Relaxed structures: amorphous SiO2/HfO2 with an oxide layer of 50% Ce and 50% La

Each slab has the added oxide between SiO2 below and HfO2 above. Learned potentials melted, quenched and relaxed it. DFT then relaxed only its middle, for up to 12 steps.

A slab (Ce4Hf24La4O110Si24), relaxed in r2SCAN:
166
Lattice="10.5 0 0 0 10.5 0 0 0 30" pbc="T T F"
O 3.533 9.895 5.434
O 1.272 0.677 5.522
O 3.287 2.171 5.489
O 3.229 7.18 5.783
O 9.991 2.781 5.877
Si 2.821 0.724 6.037
O 2.45 4.68 6
O 9.232 0.253 6.226
O 5.011 3.895 6.177
Si 0.002 1.269 6.284
O 7.404 2.807 6.333
Si 3.462 3.5 6.396
Si 3.416 8.642 6.464
Si 2.376 6.126 6.694
Si 8.826 3.444 6.804
O 8.62 5.064 6.903
O 0.836 6.633 6.856
Si 6.089 3.212 7.181
O 1.993 8.897 7.26
O 4.726 8.61 7.397
O 7.237 9.408 7.351
Si 8.752 9.887 7.525
O 3.221 0.674 7.643
O 6.768 6.92 7.597
O 9.786 8.64 7.698
O 0.48 1.343 7.843
Si 0.744 7.982 7.787
O 5.498 1.942 8.003
O 3.233 3.182 7.996
Si 7.53 5.58 8.019
Si 6.188 8.374 8.015
O 6.457 4.384 8.232
O 3.021 6.167 8.209
O 9.069 2.975 8.346
Si 3.953 1.817 8.545
O 8.807 0.345 8.844
Si 9.789 1.639 8.903
O 1.111 7.586 9.331
O 8.225 5.937 9.431
Si 2.542 6.853 9.61
O 6.06 8.501 9.625
O 3.967 1.66 10.121
O 3.528 7.994 10.213
O 10.284 1.646 10.427
O 10.403 4.989 10.363
O 1.904 3.235 10.543
Si 8.869 5.341 10.766
O 2.392 5.747 10.781
Si 5.083 7.958 10.803
Si 1.274 4.605 11.088
O 8.144 3.973 11.228
Si 3.01 2.276 11.29
O 5.411 6.527 11.396
O 2.094 0.931 11.647
Si 0.453 1.014 11.757
O 8.854 6.442 11.968
O 5.002 9.077 12.028
O 10.496 10.069 12.28
O 3.711 3.085 12.444
Si 7.834 3.368 12.706
O 1.024 4.532 12.688
Ce 2.257 8.956 12.746
O 7.863 1.787 12.912
O 7.438 8.483 12.895
O 0.132 2.034 12.968
La 4.346 5.324 13.034
O 2.664 7.131 13.186
O 6.467 4.004 13.297
Si 8.393 7.206 13.31
Si 5.911 8.915 13.405
Si 0.161 3.51 13.621
O 9.088 3.967 13.684
La 8.773 0.056 14.053
O 2.98 10.055 14.198
O 5.235 7.743 14.292
O 9.581 7.841 14.253
O 6.145 10.226 14.29
O 7.665 6.335 14.485
O 0.847 3.4 15.05
O 4.902 5.252 15.527
O 10.408 0.346 15.646
La 6.707 3.697 15.577
La 4.359 0.206 15.902
Hf 8.949 6.866 16.034
Ce 5.552 7.023 16.347
O 8.712 2.648 16.355
O 10.337 5.525 16.442
Si 1.054 0.312 16.73
O 2.302 1.415 16.694
Hf 10.405 3.643 16.75
O 7.801 8.429 16.7
O 6.19 1.54 16.752
O 7.597 5.533 16.829
O 1.689 9.325 16.943
O 4.407 8.704 17.111
O 0.574 0.83 18.248
Ce 7.676 1.827 18.236
O 1.204 3.63 18.387
O 6.474 3.738 18.44
O 3.872 6.631 18.382
Hf 2.692 8.56 18.453
O 3.712 3.498 18.642
O 9.159 3.717 18.611
O 1.44 6.923 18.635
O 6.638 6.973 18.606
O 9.212 6.997 18.557
O 8.764 10.431 18.637
O 3.503 0.113 18.7
Hf 7.925 8.633 18.725
Hf 2.415 1.869 18.828
Hf 7.771 5.254 18.943
Hf 2.491 5.208 19.021
O 6.266 9.252 19.72
O 6.132 1.642 19.92
O 1.015 9.024 19.881
Hf 10.245 0.142 20.088
Hf 5.161 3.468 20.081
Ce 5.187 7.041 20.137
Hf 0.013 7.121 20.125
Hf 4.859 0.087 20.204
Hf 10.36 3.526 20.242
O 1.073 1.841 20.392
O 1.041 5.246 20.448
O 6.334 5.163 20.45
O 3.716 8.75 20.527
O 3.706 1.85 20.633
O 9.01 1.851 20.596
O 3.724 5.212 20.628
O 9.016 5.33 20.637
O 9.032 8.716 20.592
O 4.876 0.045 22.282
O 10.127 0.036 22.296
O 4.877 3.543 22.282
O 10.129 3.537 22.298
O 4.878 7.044 22.278
O 10.129 7.04 22.299
O 2.349 0.04 22.477
O 7.601 0.049 22.488
O 2.351 3.543 22.48
O 7.603 3.546 22.487
O 2.348 7.042 22.476
O 7.605 7.047 22.487
Hf 3.468 1.792 22.763
Hf 8.719 1.796 22.782
Hf 3.467 5.295 22.762
Hf 8.72 5.295 22.783
Hf 3.467 8.792 22.76
Hf 8.719 8.798 22.781
Hf 0.887 0.038 23.876
Hf 6.128 0.048 23.87
Hf 0.888 3.539 23.877
Hf 6.129 3.546 23.87
Hf 0.887 7.04 23.877
Hf 6.129 7.047 23.867
O 4.838 1.799 24.238
O 4.836 5.3 24.237
O 4.836 8.797 24.234
O 2.038 1.789 24.295
O 7.279 1.799 24.305
O 10.096 1.789 24.251
O 2.035 5.294 24.295
O 7.276 5.297 24.3
O 10.092 5.288 24.256
O 2.036 8.787 24.295
O 7.276 8.799 24.301
O 10.092 8.796 24.255

A slab (Ce4Hf24La4O110Si24), relaxed in r2SCAN:
166
Lattice="10.5 0 0 0 10.5 0 0 0 29" pbc="T T F"
O 6.418 1.572 5.036
O 4.098 6.416 5.037
O 6.151 4.342 5.062
O 1.29 6.825 5.081
O 8.534 3.008 5.209
O 9.166 7.465 5.181
O 7.341 9.453 5.343
O 0.769 2.7 5.608
Si 6.956 3.012 5.605
O 6.619 6.899 5.613
O 4.811 10.078 5.601
O 10.021 4.987 5.671
Si 5.498 5.743 5.669
Si 6.309 0.128 5.795
Si 10.364 6.546 5.811
Si 2.75 7.057 5.776
Si 7.791 7.989 5.896
Si 9.867 3.431 6.016
O 2.774 8.665 6.007
O 2.642 0.963 6.066
Si 3.431 10.082 6.43
Si 2.055 2.389 6.564
O 3.116 3.634 6.585
O 6.863 2.955 7.239
O 5.06 5.32 7.176
O 2.64 6.227 7.17
O 6.517 0.387 7.38
O 10.346 6.828 7.423
Si 3.524 4.917 7.529
O 8.091 8.083 7.504
O 9.66 3.035 7.591
O 3.594 10.123 8.036
O 1.585 2.335 8.122
Si 6.589 1.735 8.266
Si 9.029 7.041 8.343
O 10.115 0.479 8.526
O 8.13 5.674 8.517
Si 0.017 2.085 8.566
O 5.076 2.146 8.716
O 3.448 4.26 9.043
O 9.686 8.3 9.373
Si 3.03 0.012 9.509
Si 10.447 9.73 9.546
O 7.378 1.329 9.598
Si 4.079 2.893 9.707
O 1.562 9.817 9.697
O 3.107 1.575 10.051
O 10.33 2.597 10.068
O 4.009 9.682 10.54
La 7.061 9.837 10.66
O 4.884 3.439 11.035
O 9.773 10.12 11.004
Si 0.039 2.996 11.584
O 6.343 7.89 11.551
O 1.557 3.369 11.922
O 9.509 4.16 12.052
Si 3.979 9.835 12.162
Si 5.375 4.32 12.3
O 4.724 5.816 12.288
O 5.306 0.175 12.505
Si 9.61 0.205 12.494
O 10.058 1.748 12.535
O 6.982 4.62 12.546
O 2.587 0.022 12.656
Si 5.39 7.283 12.66
O 8.056 0.009 12.831
O 4.097 8.353 12.883
Si 8.423 4.268 13.211
O 4.888 3.494 13.617
O 0.094 9.996 13.623
Ce 2.478 3.609 13.824
Si 1.654 0.038 14.013
La 6.341 1.279 14.249
O 8.146 3.033 14.24
O 0.935 5.082 14.226
O 5.997 7.219 14.173
O 8.894 5.455 14.309
O 1.454 1.583 14.473
O 2.349 9.555 15.055
Si 10.303 5.407 15.302
O 3.056 6.599 15.315
Ce 4.149 8.422 15.48
O 8.15 0.582 15.608
Ce 9.83 1.892 15.65
La 6.747 5.421 15.626
O 2.704 3.666 15.836
O 5.333 10.284 15.828
La 9.042 8.976 15.92
O 10.233 6.796 16.157
O 10.198 4.075 16.297
O 0.085 0.048 16.449
O 5.273 4.043 16.516
Hf 3.499 5.256 16.648
O 5.228 6.799 16.629
O 1.853 5.446 17.956
O 7.048 8.704 17.984
Ce 5.711 0.18 18.104
O 9.626 2.006 18.087
O 6.962 2.06 18.066
O 7.002 5.443 18.125
O 4.362 8.777 18.128
O 1.603 1.902 18.211
O 4.379 2.008 18.242
O 9.647 8.8 18.176
O 1.653 8.88 18.204
Hf 0.542 0.14 18.494
Hf 5.702 3.615 18.546
Hf 0.427 3.66 18.481
O 4.418 5.398 18.517
O 9.808 5.425 18.481
Hf 0.471 7.151 18.499
Hf 5.73 7.174 18.602
Hf 3.054 1.895 19.746
Hf 8.308 1.919 19.691
Hf 3.075 8.92 19.744
Hf 8.313 8.889 19.737
O 7.234 0.14 19.792
Hf 8.309 5.408 19.789
O 1.889 3.708 19.929
Hf 2.983 5.401 19.889
O 1.949 0.144 19.995
O 7.195 3.672 20.002
O 1.895 7.109 19.973
O 4.439 0.119 20.131
O 9.731 0.166 20.114
O 7.199 7.158 20.052
O 9.731 3.559 20.178
O 4.453 7.231 20.241
O 9.745 7.245 20.204
O 4.442 3.61 20.251
O 3.317 1.907 21.877
O 8.567 1.907 21.88
O 3.317 5.41 21.877
O 8.567 5.408 21.88
O 3.318 8.907 21.877
O 8.568 8.906 21.879
O 0.595 1.904 22.079
O 5.846 1.907 22.075
O 0.595 5.404 22.078
O 5.846 5.406 22.074
O 0.596 8.905 22.076
O 5.845 8.907 22.074
Hf 4.735 0.158 22.361
Hf 9.984 0.153 22.364
Hf 4.734 3.657 22.36
Hf 9.983 3.654 22.365
Hf 4.733 7.156 22.36
Hf 9.983 7.154 22.365
Hf 2.071 1.904 23.464
Hf 7.32 1.905 23.465
Hf 2.071 5.403 23.465
Hf 7.32 5.405 23.465
Hf 2.072 8.903 23.463
Hf 7.319 8.906 23.464
O 3.368 0.156 23.834
O 8.616 0.155 23.837
O 3.366 3.656 23.833
O 8.616 3.657 23.838
O 3.367 7.157 23.836
O 8.616 7.157 23.839
O 0.926 0.153 23.89
O 6.175 0.157 23.887
O 0.925 3.654 23.892
O 6.175 3.657 23.888
O 0.927 7.154 23.889
O 6.175 7.157 23.886

A slab (Ce4Hf24La4O110Si24), relaxed in r2SCAN:
166
Lattice="10.5 0 0 0 10.5 0 0 0 30" pbc="T T F"
O 2.559 4.74 5.496
O 4.433 6.752 5.509
O 5.259 4.156 5.565
O 10.474 4.151 5.833
Si 4.066 5.213 5.943
O 2.59 8.597 5.942
O 5.133 9.379 6.005
O 5.955 1.586 6.05
O 7.864 3.404 6.243
O 10.284 9.016 6.22
Si 4.122 8.143 6.348
Si 6.244 3.152 6.43
Si 1.242 4.993 6.447
O 0.971 6.608 6.479
O 7.634 10.082 6.507
Si 1.165 8.214 6.65
Si 6.064 0.06 6.664
Si 9.262 3.897 6.907
Si 8.955 9.348 7.146
O 3.843 5.244 7.542
O 9.126 5.378 7.549
O 8.441 7.936 7.72
O 4.256 7.725 7.947
O 5.896 3.523 7.976
O 1.379 4.453 7.999
O 9.848 2.943 8.122
O 5.434 0.229 8.164
O 1.408 8.662 8.183
O 6.817 6.023 8.323
Si 8.358 6.497 8.4
O 9.446 10.3 8.36
Si 3.867 6.323 8.736
Si 6.134 4.733 9.037
Si 0.545 3.571 9.096
O 2.575 6.782 9.559
Si 2.087 8.354 9.616
Si 5.935 0.274 9.69
O 7.454 0.882 9.757
O 4.858 5.504 9.761
O 9.06 6.629 9.846
O 3.211 9.507 9.797
Si 8.88 0.047 9.874
O 1.427 2.48 9.855
O 7.067 4.081 10.179
O 10.309 4.403 10.253
O 6.019 9.28 10.327
O 10.062 0.824 10.634
O 4.738 0.996 10.563
O 8.534 9.208 10.755
Si 3.512 0.005 11.026
Si 9.696 5.691 11.005
O 1.275 8.398 11.019
Si 0.884 1.602 11.113
O 2.171 0.742 11.509
Si 7.092 9.032 11.541
Si 7.432 4.123 11.765
O 8.467 5.348 12.002
O 0.354 6.231 11.953
O 8.329 2.846 12.204
Si 1.46 7.357 12.294
O 6.661 7.661 12.266
O 3.93 9.661 12.336
O 2.979 6.747 12.397
O 0.461 2.405 12.457
O 7.034 10.342 12.526
O 6.064 4.3 12.596
Ce 4.985 6.461 13.082
Si 9.52 2.476 13.251
O 9.246 0.912 13.691
O 1.076 7.996 13.722
O 3.17 2.556 13.84
Si 7.667 0.45 13.895
Si 3.986 9.739 13.939
Ce 5.072 2.706 14.173
O 7.017 1.875 14.362
O 4.54 8.269 14.413
O 4.981 0.37 14.51
O 9.853 3.364 14.554
O 4.797 5.103 14.764
O 2.639 10.015 14.81
O 7.643 9.738 14.959
La 1.531 1.649 15.29
O 1.644 5.757 15.719
Ce 1.708 8.096 15.772
O 0.348 10.193 16.162
La 10.123 4.933 16.314
La 5.569 9.465 16.483
O 3.497 2.51 16.683
La 3.573 5.027 16.675
Ce 8.968 9.547 16.717
O 3.571 7.5 16.934
O 10.387 7.502 16.887
O 7.245 7.963 16.987
O 7.228 0.601 17.19
O 0.703 3.052 17.15
O 5.094 0.512 18.534
O 5.546 3.124 18.546
O 8.758 3.15 18.527
O 9.241 0.563 18.627
Hf 3.748 1.977 18.603
O 5.282 5.921 18.602
O 8.926 5.916 18.608
O 1.855 5.992 18.635
O 1.84 8.616 18.648
O 1.888 1.018 18.669
Hf 7.158 1.887 18.72
Hf 0.075 2.077 18.805
O 5.34 8.46 18.773
O 8.919 8.481 18.83
Hf 7.121 7.362 18.924
Hf 0.158 7.399 19.005
Hf 3.574 7.441 19.005
O 3.396 3.668 19.726
O 0.251 3.623 20.099
Hf 5.422 4.611 20.108
Hf 8.807 4.619 20.142
Hf 5.334 9.931 20.248
Hf 1.875 10.088 20.198
Hf 1.861 4.854 20.281
Hf 8.929 9.926 20.285
O 7.128 3.55 20.427
O 7.123 8.819 20.434
O 7.131 0.841 20.493
O 0.19 8.863 20.502
O 3.564 8.878 20.482
O 7.111 6.046 20.582
O 0.156 0.921 20.689
O 3.657 0.928 20.651
O 0.131 6.132 20.662
O 3.607 6.1 20.665
O 1.879 4.991 22.316
O 5.381 4.992 22.317
O 8.882 4.991 22.315
O 1.881 10.24 22.318
O 5.379 10.241 22.318
O 8.883 10.241 22.318
O 1.881 2.266 22.51
O 5.381 2.267 22.512
O 8.878 2.267 22.51
O 1.88 7.518 22.508
O 5.381 7.518 22.511
O 8.88 7.517 22.51
Hf 0.129 1.152 22.8
Hf 3.63 1.151 22.801
Hf 7.129 1.152 22.801
Hf 0.129 6.402 22.799
Hf 3.63 6.403 22.799
Hf 7.13 6.403 22.799
Hf 1.881 3.737 23.899
Hf 5.381 3.738 23.9
Hf 8.88 3.738 23.899
Hf 1.88 8.987 23.9
Hf 5.381 8.988 23.901
Hf 8.882 8.988 23.901
O 0.13 2.591 24.323
O 3.63 2.591 24.326
O 7.13 2.59 24.328
O 0.129 5.032 24.273
O 3.629 5.032 24.273
O 7.132 5.031 24.273
O 0.131 7.84 24.324
O 3.629 7.84 24.325
O 7.131 7.839 24.327
O 0.131 10.282 24.275
O 3.63 10.281 24.276
O 7.13 10.28 24.275

A slab (Ce4Hf24La4O110Si24), relaxed in r2SCAN:
166
Lattice="10.5 0 0 0 10.5 0 0 0 30" pbc="T T F"
O 8.712 0.802 5.498
O 0.924 1.578 5.612
O 3.571 0.845 5.665
O 9.361 3.34 5.74
O 3.072 6.178 5.653
O 2.744 3.464 5.753
O 8.337 8.736 5.939
O 6.132 10.405 5.896
Si 9.87 1.815 6.077
O 0.664 5.128 6.061
O 8.807 6.131 6.149
O 4.128 8.732 6.123
Si 2.43 1.911 6.182
Si 7.721 10.218 6.241
Si 2.249 4.91 6.302
Si 4.583 10.281 6.423
Si 9.651 4.77 6.483
Si 3.612 7.319 6.71
Si 8.448 7.494 6.979
O 4.711 6.505 7.588
O 9.931 1.533 7.681
O 7.008 7.413 7.673
O 2.352 7.602 7.719
O 2.51 1.845 7.809
O 2.392 4.998 7.927
O 7.852 10.403 7.854
O 4.439 0.126 8.025
O 9.295 4.494 8.056
O 7.606 2.42 8.35
O 9.434 7.773 8.257
O 6.715 4.896 8.438
Si 6.062 6.389 8.448
Si 8.604 1.15 8.535
Si 3.667 1.329 8.827
Si 7.96 3.932 8.808
Si 2.115 6.365 8.758
O 4.771 2.489 9.203
O 0.702 6.477 9.517
Si 9.91 7.434 9.778
O 5.76 6.871 9.946
O 9.058 0.773 9.999
O 3.13 6.689 9.985
O 3.33 0.439 10.125
O 8.271 4.079 10.41
O 10.272 8.885 10.455
Si 4.359 3.02 10.731
Si 4.484 6.255 10.72
O 4.565 4.649 10.774
O 8.931 6.582 10.771
Si 10.048 10.43 10.951
O 0.964 0.676 11.108
O 2.755 2.802 11.079
Si 8.517 5.199 11.604
Ce 3.572 9.354 11.633
Si 1.901 1.699 12.004
O 5.274 2.567 11.957
O 4.483 6.81 12.2
O 9.259 0.014 12.332
O 7.155 5.294 12.526
O 5.154 9.765 12.714
O 2.978 0.723 12.764
O 9.595 4.781 12.765
O 0.982 2.515 13.027
O 2.224 8.245 12.963
Ce 5.087 4.925 13.352
La 5.151 1.242 13.879
O 7.889 9.047 13.864
Si 9.022 10.195 13.853
La 1.17 4.448 14.102
O 3.429 3.254 14.269
Si 2.221 7.453 14.342
O 6.144 3.497 14.458
O 3.024 6.023 14.488
O 10.464 9.813 14.527
O 8.456 0.97 14.738
O 0.676 7.051 14.721
La 8.209 4.216 14.76
O 5.511 6.575 14.887
Hf 6.946 8.043 15.243
O 8.195 6.49 15.35
O 2.86 0.92 15.507
O 2.916 8.337 15.563
Si 3.068 2.519 15.683
Hf 1.392 10.048 15.802
O 5.944 10.246 15.831
O 10.196 5.011 16.191
O 1.779 3.279 16.262
Hf 9.91 7.077 16.286
Hf 4.145 6.631 16.45
O 4.462 2.57 16.525
O 8.463 8.733 16.508
Ce 8.329 0.521 16.896
O 0.35 0.797 16.906
O 7.113 2.567 16.934
O 5.565 8.081 16.918
O 5.775 4.946 17.05
O 0.726 8.578 17.081
Si 5.706 3.285 17.233
O 2.357 5.863 17.166
Si 5.472 9.676 17.299
Ce 1.044 4.545 18.01
O 4.146 9.941 18.18
O 6.721 10.175 18.209
O 10.046 6.7 18.448
O 9.847 2.924 18.494
O 4.389 6.584 18.579
O 5.232 3.348 18.822
O 9.527 10.206 18.825
Hf 0.545 1.33 18.904
O 2.21 2.485 18.971
Hf 6.04 5.503 19.096
Hf 0.412 8.659 19.065
O 1.666 10.277 19.502
O 7.766 4.621 19.601
O 7.16 7.109 19.611
O 2.421 4.835 19.934
O 2.082 7.97 19.977
Hf 3.694 3.132 20.129
Hf 3.538 9.921 20.11
O 7.473 1.499 20.193
Hf 8.929 6.327 20.17
Hf 8.737 2.935 20.254
Hf 3.356 6.558 20.282
La 7.589 9.752 20.308
O 4.321 1.224 20.65
O 10.232 1.545 20.748
O 4.891 4.96 20.724
O 9.748 8.19 20.68
O 4.676 8.365 20.741
O 10.036 4.757 20.757
O 3.514 3.05 22.364
O 8.768 3.069 22.363
O 3.519 6.54 22.37
O 8.771 6.568 22.362
O 3.513 10.063 22.373
O 8.766 10.057 22.371
O 0.791 3.062 22.565
O 6.043 3.059 22.551
O 0.798 6.562 22.562
O 6.044 6.556 22.553
O 0.792 10.059 22.578
O 6.038 10.06 22.567
Hf 4.923 4.806 22.848
Hf 10.179 4.814 22.849
Hf 4.922 1.311 22.854
Hf 10.179 1.312 22.856
Hf 4.93 8.305 22.851
Hf 10.179 8.309 22.861
Hf 7.507 3.064 23.944
Hf 7.512 6.559 23.944
Hf 2.263 3.058 23.953
Hf 2.262 6.553 23.955
Hf 2.263 10.057 23.961
Hf 7.51 10.061 23.952
O 3.553 1.31 24.33
O 8.799 1.318 24.318
O 3.552 4.797 24.324
O 8.799 4.818 24.315
O 3.554 8.301 24.318
O 8.802 8.31 24.327
O 1.112 1.312 24.386
O 6.36 1.317 24.377
O 1.109 4.812 24.382
O 6.358 4.81 24.373
O 1.114 8.304 24.391
O 6.363 8.307 24.375

A slab (Ce4Hf24La4O110Si24), relaxed in r2SCAN:
166
Lattice="10.5 0 0 0 10.5 0 0 0 30" pbc="T T F"
O 4.519 5.859 5.409
O 6.736 7.377 5.548
O 4.384 8.617 5.51
O 4.951 3.143 5.743
O 5.227 0.574 5.945
O 8.844 5.83 5.886
Si 5.155 7.275 5.932
O 8.979 3.137 6.085
O 2.621 10.382 6.197
O 0.638 4.596 6.342
Si 4.517 4.554 6.4
Si 4.161 9.939 6.417
Si 8.043 7.101 6.482
O 9.036 8.365 6.544
O 8.569 0.456 6.591
Si 9.541 4.578 6.601
O 1.422 2.11 6.652
Si 5.426 1.963 6.76
Si 8.461 1.982 7.107
O 3.075 4.313 7.093
Si 1.598 0.597 7.233
Si 1.624 3.633 7.207
O 6.899 2.22 7.326
Si 9.264 9.726 7.381
O 0.322 10.137 7.426
O 5.689 4.797 7.507
O 5.017 7.252 7.558
O 7.51 6.721 7.98
O 4.508 1.939 8.114
O 4.37 9.854 8.056
O 9.303 4.631 8.235
Si 6.006 6.187 8.279
O 9.339 2.092 8.488
O 2.257 0.732 8.711
O 1.1 3.578 8.76
O 8.564 9.489 8.848
Si 3.866 0.668 8.898
Si 10.008 3.449 9.12
O 5.68 6.024 9.854
O 6.711 0.576 10.015
O 6.49 8.399 10.078
Si 7.452 9.673 10.054
O 3.91 7.952 10.218
O 4 0.113 10.449
O 1.644 9.291 10.56
O 9.927 3.821 10.663
Si 5.372 7.395 10.662
Si 3.206 9.223 10.917
Ce 0.196 0.102 11.277
O 4.157 2.56 11.49
O 8.296 9.611 11.48
O 1.867 3.937 11.631
O 1.731 1.363 11.746
Si 0.376 4.518 11.861
Ce 5.945 1.386 11.996
Si 2.695 2.657 12.144
O 0.545 6.08 12.106
O 8.03 2.185 12.184
O 5.353 7.295 12.274
O 10.324 8.836 12.466
O 3.339 8.959 12.541
Si 8.701 8.706 12.839
O 5.773 9.861 12.835
O 10.079 3.796 13.109
O 8.211 7.237 13.076
Si 4.871 8.578 13.208
Si 9.067 2.526 13.354
O 10.021 1.149 13.491
O 2.795 2.73 13.768
Ce 1.311 7.499 13.794
O 5.303 1.889 14.001
O 8.563 9.639 14.188
Si 4.186 2.884 14.688
O 8.331 3.019 14.695
La 8.421 5.559 14.744
O 4.7 8.284 14.747
Si 9.876 10.463 14.73
O 0.194 6.094 14.804
O 0.716 9.579 14.774
O 4.645 4.401 14.852
O 2.341 7.07 15.629
O 9.731 0.886 16.038
O 3.735 2.097 16.033
O 6.827 6.549 16.051
La 5.11 10.495 16.099
La 4.527 6.127 16.333
O 6.792 1.204 16.588
La 1.557 1.599 16.561
O 9.216 7.188 16.568
Hf 8.237 2.401 16.694
O 10.164 3.703 17.009
Ce 0.89 6.159 16.987
Si 7.694 7.557 16.995
O 6.891 8.966 16.977
O 7.193 3.996 17.247
O 2.602 4.806 17.299
O 2.676 10.249 17.273
O 7.581 7.266 18.61
O 1.73 7.737 18.559
O 4.923 5.204 18.688
O 4.727 7.864 18.672
O 5.001 10.425 18.67
O 8.573 2.223 18.777
O 1.512 2.52 18.775
O 4.833 2.723 18.894
Hf 3.211 9.227 18.882
Hf 10.098 3.661 19.026
Hf 3.217 3.97 19.094
Hf 6.628 9.227 19.111
O 8.402 9.969 19.076
Hf 6.586 3.99 19.176
O 0.759 5.305 19.208
O 8.587 4.852 19.545
O 3.033 0.19 20.278
Hf 4.822 6.603 20.308
Hf 8.516 0.931 20.376
Hf 4.928 1.317 20.351
O 3.085 5.478 20.431
Hf 8.206 6.601 20.419
Hf 1.438 6.83 20.353
O 10.393 0.162 20.532
Hf 1.398 1.359 20.517
O 6.464 5.446 20.648
O 6.569 0.152 20.662
O 6.6 2.679 20.788
O 10.056 7.479 20.775
O 3.131 8.023 20.81
O 6.574 7.968 20.817
O 3.135 2.735 20.872
O 10.234 2.748 20.861
O 1.375 1.533 22.518
O 4.867 1.531 22.519
O 8.362 1.53 22.52
O 1.371 6.789 22.493
O 4.865 6.784 22.497
O 8.363 6.785 22.494
O 1.372 4.059 22.703
O 4.867 4.057 22.713
O 8.368 4.056 22.709
O 1.374 9.316 22.691
O 4.877 9.314 22.694
O 8.372 9.314 22.692
Hf 3.119 2.941 23.005
Hf 6.617 2.943 23.006
Hf 10.12 2.945 23.001
Hf 3.123 8.197 22.973
Hf 6.622 8.196 22.976
Hf 10.122 8.199 22.972
Hf 1.375 0.275 24.096
Hf 4.874 0.275 24.098
Hf 8.372 0.275 24.097
Hf 1.371 5.537 24.082
Hf 4.867 5.537 24.089
Hf 8.369 5.537 24.084
O 10.119 6.829 24.443
O 3.121 1.569 24.48
O 6.616 1.571 24.481
O 10.121 1.57 24.471
O 3.116 4.387 24.526
O 6.619 4.39 24.524
O 10.121 4.389 24.518
O 3.117 6.829 24.451
O 6.616 6.829 24.452
O 3.125 9.625 24.51
O 6.626 9.626 24.515
O 10.123 9.627 24.51
